Relaxed crystal structures

Ti4VSiSb2 (I4/mcm), relaxed in r2SCAN:
{"group": "I4/mcm", "cell": {"a": 10.336, "c": 5.064}, "sites": [["Ti", "16k", 0.0743, 0.2101, 0], ["V", "4b", 0, 0.5, 0.25], ["Si", "4a", 0, 0, 0.25], ["Sb", "8h", 0.1615, 0.6615, 0]]}

Ti10VBi5 (I422), relaxed in r2SCAN:
{"group": "I422", "cell": {"a": 10.73, "c": 5.403}, "sites": [["Ti", "4c", 0, 0.5, 0], ["Ti", "16k", 0.074, 0.2189, 0.226], ["V", "2a", 0, 0, 0], ["Bi", "2b", 0, 0, 0.5], ["Bi", "8j", 0.1644, 0.6644, 0.25]]}

TiNiCu (P4/nmm), relaxed in r2SCAN:
{"group": "P4/nmm", "origin": 2, "cell": {"a": 3.112, "c": 7.841}, "sites": [["Ti", "2c", 0.25, 0.25, 0.7643], ["Ni", "2c", 0.25, 0.25, 0.0882], ["Cu", "2c", 0.25, 0.25, 0.421]]}
